Relaxed structures: Cmcm Pd3Te2(010) on Im-3m W(111)

4 cells of Pd3Te2(010) on 7 of W(111), with [100] along [1-21]; the film is strained by −0.2% and −1.9% in the plane and +1.3% along its normal. The learned potential PET-MAD placed the film on the substrate, for up to three pairs of terminations. DFT then relaxed up to 6 Å on each side of the interface, with the rest of the substrate held and the rest of the film rigid, and the same atoms of each slab alone.

The interface (48 Pd, 32 Te and 91 W atoms), relaxed in r2SCAN+rVV10:
171
Lattice="0 7.7376 0 -15.6355 -3.8688 0 0 0 38.4" pbc="T T F"
W -13.397 -0.004 7.659
W -8.93 -0.004 7.659
W -4.463 -0.004 7.659
W -15.631 3.865 7.659
W -11.163 3.865 7.659
W -6.696 3.865 7.659
W -2.229 3.865 7.659
W -13.395 -2.583 8.389
W -15.629 1.286 8.389
W -11.162 1.286 8.389
W -6.694 1.286 8.389
W -2.227 1.286 8.389
W -8.928 5.154 8.389
W -4.461 5.154 8.389
W -15.631 -1.295 9.177
W -11.164 -1.295 9.177
W -6.697 -1.295 9.177
W -13.398 2.573 9.177
W -8.93 2.573 9.177
W -4.463 2.573 9.177
W -2.229 6.442 9.177
W -13.398 -0.002 10.146
W -8.931 -0.002 10.146
W -4.463 -0.002 10.146
W -15.632 3.867 10.146
W -11.164 3.867 10.146
W -6.697 3.867 10.146
W -2.23 3.867 10.146
W -13.399 -2.581 11.062
W -15.633 1.288 11.062
W -11.165 1.288 11.062
W -6.698 1.288 11.062
W -2.231 1.288 11.062
W -8.932 5.157 11.062
W -4.464 5.157 11.062
W -15.634 -1.29 11.972
W -11.166 -1.29 11.972
W -6.699 -1.29 11.972
W -13.4 2.579 11.972
W -8.933 2.579 11.972
W -4.465 2.579 11.972
W -2.232 6.447 11.972
W -13.402 0 12.895
W -8.935 0 12.895
W -4.467 0 12.895
W 0 0 12.895
W -11.168 3.869 12.895
W -6.701 3.869 12.895
W -2.234 3.869 12.895
W -13.398 -2.581 13.831
W -11.173 1.297 13.806
W -6.698 1.296 13.803
W -2.233 1.295 13.806
W -8.935 5.157 13.837
W -4.47 5.157 13.827
W 0.001 5.166 13.805
W -11.175 -1.296 14.706
W -6.697 -1.293 14.699
W -13.401 2.583 14.721
W -8.94 2.585 14.731
W -4.469 2.581 14.718
W -0.006 2.58 14.699
W -2.231 6.45 14.696
W -13.406 0.007 15.631
W -8.936 0.022 15.624
W -4.46 0.007 15.633
W -15.618 -3.86 15.658
W -11.168 3.859 15.681
W -6.701 3.858 15.671
W -2.249 3.874 15.654
W -11.171 1.282 16.508
W -6.703 1.284 16.495
W -2.238 1.283 16.51
W 0 5.156 16.499
W -13.398 -2.589 16.586
W -8.936 5.184 16.556
W -4.465 5.152 16.576
W -11.164 -1.294 17.412
W -6.702 -1.29 17.39
W -0.03 2.599 17.399
W -2.204 6.462 17.394
W -13.393 2.568 17.513
W -8.936 2.611 17.514
W -4.475 2.555 17.502
W -13.416 -0.138 18.235
W -4.451 -0.136 18.242
W -8.943 -0.006 18.23
W -0.035 0.077 18.28
W -6.68 3.945 18.267
W -2.223 3.94 18.271
W -11.158 3.951 18.32
Pd -6.681 1.248 19.171
Pd -15.489 1.332 19.22
Pd -11.197 1.292 19.189
Pd -2.413 1.369 19.259
Pd -10.306 -1.683 19.985
Pd -7.446 -1.572 19.968
Pd -15.368 -1.463 19.991
Pd -2.443 6.303 19.991
Te -8.761 3.862 20.205
Te -13.28 2.587 20.312
Te -4.723 2.657 20.322
Te -12.76 -1.198 20.72
Te -5.004 -1.18 20.789
Te -8.959 0.557 20.986
Te -1.411 4.133 21.12
Te -0.815 0.309 21.166
Pd -11.131 3.742 21.414
Pd -14.433 0.579 21.995
Pd -3.467 0.634 22.035
Pd -6.412 0.689 22.03
Pd -11.525 0.764 22.017
Pd -6.635 4.415 21.979
Pd -13.904 -3.159 22.082
Pd -3.821 4.575 22.13
Pd -9.036 4.615 23.511
Pd -8.965 0.7 23.711
Pd -1.171 0.744 23.74
Pd -1.119 4.612 23.717
Te -10.925 2.694 23.95
Te -7.055 -1.299 24.032
Te -14.741 2.641 24.035
Te -7.012 2.649 23.974
Te -14.763 -1.281 24.076
Te -10.905 -1.208 24.107
Te -3.164 2.64 24.076
Te -3.142 6.49 24.125
Pd -12.873 0.712 24.535
Pd -5.074 0.695 24.529
Pd -12.806 -3.139 24.584
Pd -5.113 4.586 24.585
Pd -15.351 -3.209 26.14
Pd -15.351 0.659 26.14
Pd -10.393 0.682 26.14
Pd -7.534 0.659 26.14
Pd -2.575 0.682 26.14
Pd -7.534 4.528 26.14
Pd -10.393 4.551 26.14
Pd -2.575 4.551 26.14
Te -12.873 0.672 27.22
Te -5.055 0.672 27.22
Te -12.873 4.541 27.22
Te -5.055 4.541 27.22
Te -8.966 -1.264 27.358
Te -8.966 2.605 27.358
Te -1.148 2.605 27.358
Te -1.148 6.474 27.358
Pd -14.338 -1.261 28.458
Pd -11.418 -1.262 28.457
Pd -6.52 -1.261 28.458
Pd -14.338 2.607 28.458
Pd -11.418 2.607 28.457
Pd -6.52 2.607 28.458
Pd -3.6 2.607 28.457
Pd -3.6 6.475 28.457
Pd -8.967 -1.263 29.996
Pd -8.967 2.606 29.996
Pd -1.149 2.606 29.996
Pd -1.149 6.475 29.996
Te -14.819 -3.193 30.579
Te -14.819 0.676 30.579
Te -10.93 0.675 30.573
Te -7.001 0.676 30.579
Te -3.112 0.675 30.573
Te -10.93 4.544 30.573
Te -7.001 4.544 30.579
Te -3.112 4.544 30.573
Pd -12.876 -1.259 30.764
Pd -12.876 2.61 30.764
Pd -5.059 2.61 30.764
Pd -5.059 6.479 30.764

The strained slab of Cmcm Pd3Te2(010) alone (48 Pd and 32 Te atoms), relaxed in r2SCAN+rVV10:
80
Lattice="0 7.7376 0 -15.6355 -3.8688 0 0 0 24" pbc="T T F"
Pd -15.342 -1.124 6.638
Pd -10.354 -1.125 6.635
Pd -7.524 -1.125 6.636
Pd -15.343 2.743 6.636
Pd -10.354 2.741 6.638
Pd -7.525 2.745 6.638
Pd -2.536 2.742 6.637
Pd -2.536 6.61 6.636
Te -12.848 -1.127 7.251
Te -5.03 -1.128 7.251
Te -12.849 2.741 7.251
Te -5.03 2.741 7.251
Te -8.938 0.808 7.547
Te -1.121 0.808 7.547
Te -8.94 4.678 7.547
Te -1.122 4.677 7.548
Pd -14.249 -3.065 8.641
Pd -14.249 0.805 8.641
Pd -11.447 0.809 8.641
Pd -6.432 0.805 8.641
Pd -3.63 0.809 8.641
Pd -11.447 4.679 8.641
Pd -6.433 4.674 8.642
Pd -3.63 4.678 8.641
Pd -8.94 0.81 10.224
Pd -1.122 0.81 10.224
Pd -8.94 4.679 10.224
Pd -1.122 4.679 10.225
Te -14.791 -1.127 10.659
Te -10.906 -1.123 10.659
Te -6.973 -1.127 10.66
Te -14.791 2.742 10.66
Te -10.906 2.745 10.658
Te -6.973 2.742 10.66
Te -3.088 2.745 10.658
Te -3.088 6.614 10.659
Pd -12.848 -3.059 11.156
Pd -12.848 0.809 11.156
Pd -5.031 0.809 11.156
Pd -5.031 4.678 11.156
Pd -15.328 -3.072 12.728
Pd -15.328 0.797 12.728
Pd -10.37 0.819 12.728
Pd -7.51 0.797 12.728
Pd -2.552 0.819 12.728
Pd -10.37 4.688 12.728
Pd -7.51 4.665 12.728
Pd -2.552 4.688 12.728
Te -12.85 -3.059 13.808
Te -12.85 0.809 13.808
Te -5.032 0.81 13.808
Te -5.032 4.678 13.808
Te -8.943 -1.126 13.946
Te -8.943 2.743 13.946
Te -1.125 2.743 13.946
Te -1.125 6.611 13.946
Pd -14.314 -1.124 15.046
Pd -11.394 -1.125 15.045
Pd -6.497 -1.124 15.046
Pd -14.314 2.745 15.046
Pd -11.394 2.744 15.045
Pd -6.497 2.745 15.046
Pd -3.576 2.744 15.045
Pd -3.576 6.613 15.045
Pd -8.943 -1.126 16.585
Pd -8.943 2.743 16.585
Pd -1.125 2.743 16.585
Pd -1.125 6.612 16.585
Te -14.796 -3.056 17.168
Te -14.796 0.813 17.168
Te -10.907 0.813 17.161
Te -6.978 0.813 17.168
Te -3.089 0.813 17.161
Te -10.907 4.681 17.161
Te -6.978 4.682 17.168
Te -3.089 4.681 17.161
Pd -12.853 -1.121 17.352
Pd -5.035 -1.121 17.352
Pd -12.853 2.747 17.352
Pd -5.035 2.747 17.352

The interface (48 Pd, 32 Te and 91 W atoms), relaxed in r2SCAN+rVV10:
171
Lattice="0 7.7376 0 -15.6355 -3.8688 0 0 0 38.4" pbc="T T F"
W -13.397 -0.004 6.916
W -8.93 -0.004 6.916
W -4.463 -0.004 6.916
W -15.631 3.865 6.916
W -11.163 3.865 6.916
W -6.696 3.865 6.916
W -2.229 3.865 6.916
W -13.395 -2.583 7.646
W -15.629 1.286 7.646
W -11.162 1.286 7.646
W -6.694 1.286 7.646
W -2.227 1.286 7.646
W -8.928 5.154 7.646
W -4.461 5.154 7.646
W -15.631 -1.295 8.433
W -11.164 -1.295 8.433
W -6.697 -1.295 8.433
W -13.398 2.573 8.433
W -8.93 2.573 8.433
W -4.463 2.573 8.433
W -2.229 6.442 8.433
W -13.398 -0.002 9.403
W -8.931 -0.002 9.403
W -4.463 -0.002 9.403
W -15.632 3.867 9.403
W -11.164 3.867 9.403
W -6.697 3.867 9.403
W -2.23 3.867 9.403
W -13.399 -2.581 10.319
W -15.633 1.288 10.319
W -11.165 1.288 10.319
W -6.698 1.288 10.319
W -2.231 1.288 10.319
W -8.932 5.157 10.319
W -4.464 5.157 10.319
W -15.634 -1.29 11.229
W -11.166 -1.29 11.229
W -6.699 -1.29 11.229
W -13.4 2.579 11.229
W -8.933 2.579 11.229
W -4.465 2.579 11.229
W -2.232 6.447 11.229
W -13.402 0 12.152
W -8.935 0 12.152
W -4.467 0 12.152
W 0 0 12.152
W -11.168 3.869 12.152
W -6.701 3.869 12.152
W -2.234 3.869 12.152
W -13.392 -2.583 13.075
W -15.627 1.288 13.062
W -11.166 1.291 13.078
W -6.702 1.298 13.073
W -2.239 1.297 13.062
W -8.937 5.167 13.075
W -4.478 5.161 13.069
W -2.238 6.452 13.924
W -15.632 -1.294 13.983
W -11.164 -1.286 14.002
W -6.709 -1.288 13.974
W -13.399 2.576 13.996
W -8.934 2.58 13.967
W -4.483 2.588 13.997
W -13.408 -0.005 14.89
W -8.921 0.015 14.939
W -4.48 0.013 14.9
W -15.631 3.861 14.888
W -11.166 3.876 14.912
W -6.717 3.885 14.938
W -2.229 3.876 14.854
W -2.243 1.304 15.748
W -13.405 -2.585 15.785
W -15.629 1.285 15.781
W -11.159 1.288 15.784
W -6.702 1.3 15.78
W -8.934 5.167 15.786
W -4.491 5.157 15.783
W -2.238 6.466 16.578
W -11.137 -1.282 16.744
W -6.711 -1.263 16.719
W -8.916 2.603 16.697
W -4.489 2.59 16.749
W -0.018 2.556 16.731
W -13.435 2.563 16.757
W -2.177 3.986 17.419
W -13.442 -0.066 17.467
W -4.423 -0.029 17.482
W -11.165 3.854 17.485
W -0.078 7.685 17.512
W -8.867 0.07 17.576
W -6.795 3.922 17.59
Pd -15.578 1.212 18.545
Pd -6.501 1.349 18.509
Pd -9.117 5.262 18.55
Te -2.309 1.558 18.644
Te -13.409 -2.713 18.71
Te -11.137 1.295 18.661
Te -4.516 5.123 18.689
Pd -2.221 6.771 19.223
Pd -6.752 -1.278 19.398
Pd -8.844 2.605 19.374
Pd -13.258 0.7 19.994
Pd -2.268 4.194 20.021
Pd -15.317 3.48 20.198
Te -6.007 2.395 20.875
Te -9.617 -1.49 20.954
Pd -7.868 0.563 21.17
Pd -7.671 4.458 21.178
Pd -15.573 0.896 21.4
Te -1.903 6.48 21.835
Te -5.754 -1.321 21.94
Te -13.602 -1.197 21.885
Te -9.719 2.602 21.932
Te -13.441 2.665 21.907
Te -1.727 2.591 22.017
Pd -11.546 4.787 22.238
Pd -11.57 0.513 22.261
Pd -3.803 4.437 22.298
Pd -4.072 1.447 22.389
Pd -6.355 0.623 23.739
Pd -14.131 -3.158 23.807
Pd -1.329 0.632 23.815
Pd -14.106 0.697 23.837
Pd -9.143 0.694 23.801
Pd -9.104 4.513 23.776
Pd -6.306 4.53 23.789
Pd -1.313 4.52 23.869
Te -11.623 0.669 24.892
Te -3.805 0.669 24.892
Te -11.623 4.538 24.892
Te -3.805 4.538 24.892
Te -15.533 -1.269 25.102
Te -7.715 -1.269 25.102
Te -15.533 2.6 25.102
Te -7.715 2.6 25.102
Pd -13.054 -1.264 26.112
Pd -10.197 -1.265 26.111
Pd -5.236 -1.264 26.112
Pd -13.054 2.605 26.112
Pd -10.197 2.604 26.111
Pd -5.236 2.605 26.112
Pd -2.379 2.604 26.111
Pd -2.379 6.473 26.111
Pd -15.533 -1.269 27.697
Pd -7.715 -1.269 27.697
Pd -15.533 2.599 27.697
Pd -7.715 2.6 27.697
Te -13.511 -3.203 28.369
Te -13.511 0.666 28.369
Te -9.734 0.665 28.367
Te -5.693 0.666 28.369
Te -1.917 0.665 28.367
Te -9.734 4.534 28.367
Te -5.693 4.535 28.369
Te -1.917 4.534 28.367
Pd -11.625 -1.268 28.602
Pd -11.625 2.601 28.602
Pd -3.807 2.601 28.602
Pd -3.807 6.47 28.602
Pd -14.157 -1.268 30.136
Pd -9.083 -1.272 30.136
Pd -6.339 -1.268 30.136
Pd -14.157 2.601 30.136
Pd -9.083 2.597 30.136
Pd -6.339 2.601 30.136
Pd -1.265 2.597 30.136
Pd -1.265 6.466 30.136
Te -15.531 -3.202 31.508
Te -15.531 0.666 31.508
Te -7.713 0.666 31.508
Te -7.713 4.535 31.508

The strained slab of Cmcm Pd3Te2(010) alone (48 Pd and 32 Te atoms), relaxed in r2SCAN+rVV10:
80
Lattice="0 7.7376 0 -15.6355 -3.8688 0 0 0 26.88" pbc="T T F"
Te -11.647 -1.261 6.932
Te -11.647 2.608 6.932
Te -3.829 2.608 6.932
Te -3.829 6.477 6.932
Pd -13.026 -3.197 8.274
Pd -13.026 0.672 8.274
Pd -10.266 0.676 8.273
Pd -5.209 0.672 8.274
Pd -2.448 0.676 8.273
Pd -10.266 4.545 8.273
Pd -5.209 4.54 8.274
Pd -2.448 4.545 8.273
Pd -15.556 -3.196 9.755
Pd -15.556 0.673 9.755
Pd -7.738 0.673 9.755
Pd -7.738 4.542 9.755
Te -13.668 -1.263 10.072
Te -9.625 -1.258 10.07
Te -5.851 -1.263 10.072
Te -13.668 2.606 10.072
Te -9.624 2.61 10.07
Te -5.851 2.606 10.072
Te -1.807 2.61 10.07
Te -1.807 6.479 10.07
Pd -11.646 0.672 10.742
Pd -3.829 0.672 10.742
Pd -11.646 4.541 10.742
Pd -3.829 4.541 10.742
Pd -14.141 -3.192 12.313
Pd -14.141 0.676 12.313
Pd -9.155 0.674 12.312
Pd -6.324 0.676 12.313
Pd -1.338 0.674 12.312
Pd -9.155 4.542 12.312
Pd -6.324 4.545 12.313
Pd -1.338 4.542 12.312
Te -11.648 0.678 13.334
Te -3.83 0.678 13.334
Te -11.648 4.547 13.334
Te -3.83 4.547 13.334
Te -15.558 -1.26 13.544
Te -7.74 -1.26 13.544
Te -15.558 2.609 13.544
Te -7.74 2.609 13.544
Pd -13.079 -1.255 14.554
Pd -10.222 -1.256 14.553
Pd -5.261 -1.255 14.554
Pd -13.079 2.614 14.554
Pd -10.222 2.613 14.553
Pd -5.261 2.614 14.554
Pd -2.404 2.613 14.553
Pd -2.404 6.482 14.553
Pd -15.558 -1.261 16.139
Pd -7.74 -1.261 16.139
Pd -15.558 2.608 16.139
Pd -7.74 2.608 16.139
Te -13.536 -3.194 16.811
Te -13.536 0.675 16.811
Te -9.759 0.674 16.809
Te -5.718 0.675 16.811
Te -1.941 0.674 16.809
Te -9.759 4.543 16.809
Te -5.718 4.543 16.811
Te -1.941 4.543 16.809
Pd -11.649 -1.259 17.043
Pd -11.649 2.61 17.043
Pd -3.832 2.61 17.043
Pd -3.832 6.478 17.043
Pd -14.182 -1.259 18.578
Pd -9.108 -1.263 18.578
Pd -6.364 -1.26 18.578
Pd -14.182 2.609 18.578
Pd -9.108 2.606 18.578
Pd -6.364 2.609 18.578
Pd -1.29 2.606 18.578
Pd -1.29 6.475 18.578
Te -15.556 -3.194 19.95
Te -15.556 0.675 19.95
Te -7.738 0.675 19.95
Te -7.738 4.544 19.95

The interface (48 Pd, 32 Te and 91 W atoms), relaxed in r2SCAN+rVV10:
171
Lattice="0 7.7376 0 -15.6355 -3.8688 0 0 0 38.4" pbc="T T F"
W -13.397 -0.004 7.543
W -8.93 -0.004 7.543
W -4.463 -0.004 7.543
W -15.631 3.865 7.543
W -11.163 3.865 7.543
W -6.696 3.865 7.543
W -2.229 3.865 7.543
W -13.395 -2.583 8.274
W -15.629 1.286 8.274
W -11.162 1.286 8.274
W -6.694 1.286 8.274
W -2.227 1.286 8.274
W -8.928 5.154 8.274
W -4.461 5.154 8.274
W -15.631 -1.295 9.061
W -11.164 -1.295 9.061
W -6.697 -1.295 9.061
W -13.398 2.573 9.061
W -8.93 2.573 9.061
W -4.463 2.573 9.061
W -2.229 6.442 9.061
W -13.398 -0.002 10.031
W -8.931 -0.002 10.031
W -4.463 -0.002 10.031
W -15.632 3.867 10.031
W -11.164 3.867 10.031
W -6.697 3.867 10.031
W -2.23 3.867 10.031
W -13.399 -2.581 10.947
W -15.633 1.288 10.947
W -11.165 1.288 10.947
W -6.698 1.288 10.947
W -2.231 1.288 10.947
W -8.932 5.157 10.947
W -4.464 5.157 10.947
W -15.634 -1.29 11.857
W -11.166 -1.29 11.857
W -6.699 -1.29 11.857
W -13.4 2.579 11.857
W -8.933 2.579 11.857
W -4.465 2.579 11.857
W -2.232 6.447 11.857
W -13.402 0 12.779
W -8.935 0 12.779
W -4.467 0 12.779
W 0 0 12.779
W -11.168 3.869 12.779
W -6.701 3.869 12.779
W -2.234 3.869 12.779
W -13.392 -2.574 13.701
W -15.627 1.292 13.712
W -11.17 1.295 13.701
W -6.703 1.296 13.685
W -2.226 1.301 13.687
W -8.937 5.16 13.715
W -4.462 5.159 13.698
W -15.628 -1.288 14.614
W -11.17 -1.287 14.615
W -6.705 -1.284 14.566
W -13.393 2.582 14.604
W -8.932 2.577 14.616
W -4.466 2.584 14.611
W -2.224 6.458 14.567
W -15.618 -3.854 15.519
W -13.404 0.01 15.545
W -8.941 0.002 15.52
W -4.458 0.02 15.497
W -11.152 3.877 15.534
W -6.692 3.87 15.51
W -2.22 3.876 15.526
W -13.389 -2.576 16.418
W -15.616 1.316 16.434
W -11.161 1.286 16.397
W -6.698 1.301 16.392
W -2.23 1.309 16.391
W -4.463 5.176 16.398
W -8.932 5.165 16.467
W -6.675 -1.282 17.244
W -2.222 6.486 17.247
W -11.185 -1.251 17.386
W -13.383 2.591 17.363
W -8.889 2.566 17.378
W -4.462 2.577 17.367
W -0.01 2.555 17.374
W -8.869 -0.058 18.141
W -4.461 -0.053 18.093
W -11.065 3.879 18.123
W -6.636 3.933 18.115
W -2.251 3.986 18.115
W -13.487 0.022 18.185
W -0.022 7.698 18.158
Pd -13.357 -2.706 19.13
Pd -11.135 1.324 19.081
Pd -6.643 1.286 19.115
Pd -2.268 1.412 19.119
Pd -10.055 -1.952 19.789
Te -0.136 4.174 19.806
Te -4.411 4.376 19.799
Pd -6.535 -1.498 19.889
Pd -2.642 6.404 19.882
Pd -14.036 2.3 20.014
Te -8.151 3.768 20.351
Te -12.248 -0.616 20.628
Te -4.429 0.673 20.77
Te -11.748 3.484 20.821
Te -8.537 0.172 20.865
Te -0.496 0.228 20.851
Pd -0.942 2.724 21.825
Pd -13.944 -2.403 21.855
Pd -6.709 1.944 21.879
Pd -3.884 3.03 22.005
Pd -4.968 5.801 22.336
Pd -7.862 5.699 22.45
Pd -12.58 1.455 22.526
Pd -15.476 1.45 22.559
Te -2.44 5.328 23.249
Te -10.416 -2.292 23.512
Te -9.983 1.583 23.576
Te -6.26 3.79 23.623
Te -14.076 -0.493 23.663
Te -6.329 -0.11 23.677
Te -2.377 1.535 23.724
Te -14.078 3.427 23.69
Pd -8.777 3.734 24.739
Pd -8.777 -0.495 24.81
Pd -3.834 -0.487 24.762
Pd -11.598 -0.219 24.786
Pd -11.593 3.355 24.817
Pd -3.795 3.532 24.838
Pd -0.915 3.531 24.784
Pd -0.961 7.183 24.763
Pd -14.102 -0.369 26.349
Pd -6.284 -0.369 26.349
Pd -14.102 3.5 26.349
Pd -6.284 3.5 26.349
Te -12.164 -2.3 26.836
Te -12.164 1.569 26.836
Te -8.22 1.564 26.832
Te -4.346 1.569 26.836
Te -0.402 1.564 26.832
Te -8.22 5.432 26.832
Te -4.346 5.438 26.836
Te -0.402 5.433 26.832
Pd -10.195 -0.365 27.266
Pd -2.377 -0.365 27.266
Pd -10.195 3.504 27.266
Pd -2.377 3.504 27.266
Pd -15.499 -0.373 28.851
Pd -12.71 -0.374 28.852
Pd -7.682 -0.373 28.851
Pd -4.893 -0.374 28.852
Pd -15.499 3.496 28.851
Pd -12.71 3.495 28.852
Pd -7.682 3.496 28.851
Pd -4.893 3.495 28.852
Te -10.193 -0.37 29.935
Te -2.376 -0.37 29.935
Te -10.193 3.499 29.935
Te -2.376 3.499 29.935
Te -14.099 -2.308 30.269
Te -14.099 1.56 30.269
Te -6.281 1.56 30.269
Te -6.281 5.429 30.269
Pd -11.597 -2.304 30.837
Pd -11.597 1.564 30.837
Pd -8.786 1.565 30.834
Pd -3.779 1.564 30.837
Pd -0.968 1.565 30.834
Pd -8.786 5.433 30.834
Pd -3.779 5.433 30.837
Pd -0.968 5.433 30.834

The strained slab of Cmcm Pd3Te2(010) alone (48 Pd and 32 Te atoms), relaxed in r2SCAN+rVV10:
80
Lattice="0 7.7376 0 -15.6355 -3.8688 0 0 0 24" pbc="T T F"
Te -4.292 3.743 6.525
Te -0.205 3.794 6.567
Pd -13.973 -1.982 6.702
Pd -6.154 1.844 6.693
Pd -14.095 1.919 6.769
Pd -6.006 5.772 6.769
Te -8.09 -0.027 6.941
Te -8.06 3.921 6.937
Te -12.042 0.044 6.959
Te -4.18 0.064 7.004
Te -0.291 0.097 6.98
Te -12.04 3.849 6.967
Pd -10.072 -2.008 7.519
Pd -10.03 1.878 7.515
Pd -2.246 2.126 7.503
Pd -2.27 4.968 7.781
Pd -15.452 -1.831 9.012
Pd -7.572 -1.759 9.029
Pd -12.521 -1.743 9.05
Pd -4.681 2.044 9.008
Pd -12.551 2.082 9.043
Pd -7.595 2.165 9.041
Pd -15.554 2.26 9.05
Pd -4.576 6.128 9.078
Te -10.057 -1.817 10.165
Te -14.027 0.172 10.246
Te -10.06 2.053 10.161
Te -2.249 2.083 10.169
Te -6.098 4.059 10.248
Te -2.241 5.939 10.245
Te -6.212 0.192 10.286
Te -13.92 4.046 10.286
Pd -11.519 0.136 11.381
Pd -8.682 0.127 11.414
Pd -3.69 0.186 11.409
Pd -0.797 0.183 11.403
Pd -11.442 3.997 11.413
Pd -8.607 3.996 11.386
Pd -3.663 4.008 11.418
Pd -0.828 4.001 11.421
Pd -13.972 0.149 12.961
Pd -6.154 0.149 12.961
Pd -13.972 4.018 12.961
Pd -6.154 4.018 12.961
Te -12.034 -1.781 13.448
Te -8.09 -1.786 13.444
Te -12.034 2.088 13.448
Te -8.09 2.082 13.444
Te -4.217 2.088 13.448
Te -0.272 2.082 13.444
Te -4.217 5.956 13.448
Te -0.272 5.951 13.444
Pd -10.065 0.153 13.878
Pd -2.248 0.153 13.878
Pd -10.065 4.022 13.878
Pd -2.248 4.022 13.878
Pd -15.37 -3.723 15.462
Pd -15.37 0.146 15.462
Pd -12.581 0.145 15.463
Pd -7.552 0.146 15.462
Pd -4.763 0.145 15.463
Pd -12.581 4.014 15.463
Pd -7.552 4.014 15.462
Pd -4.763 4.014 15.463
Te -10.063 0.149 16.547
Te -2.246 0.149 16.547
Te -10.063 4.018 16.547
Te -2.246 4.018 16.547
Te -13.969 -1.79 16.88
Te -13.969 2.079 16.88
Te -6.151 2.079 16.88
Te -6.151 5.948 16.88
Pd -11.467 -1.786 17.449
Pd -8.656 -1.786 17.446
Pd -11.467 2.083 17.449
Pd -8.656 2.083 17.446
Pd -3.649 2.083 17.449
Pd -0.838 2.083 17.446
Pd -3.649 5.952 17.449
Pd -0.838 5.952 17.446
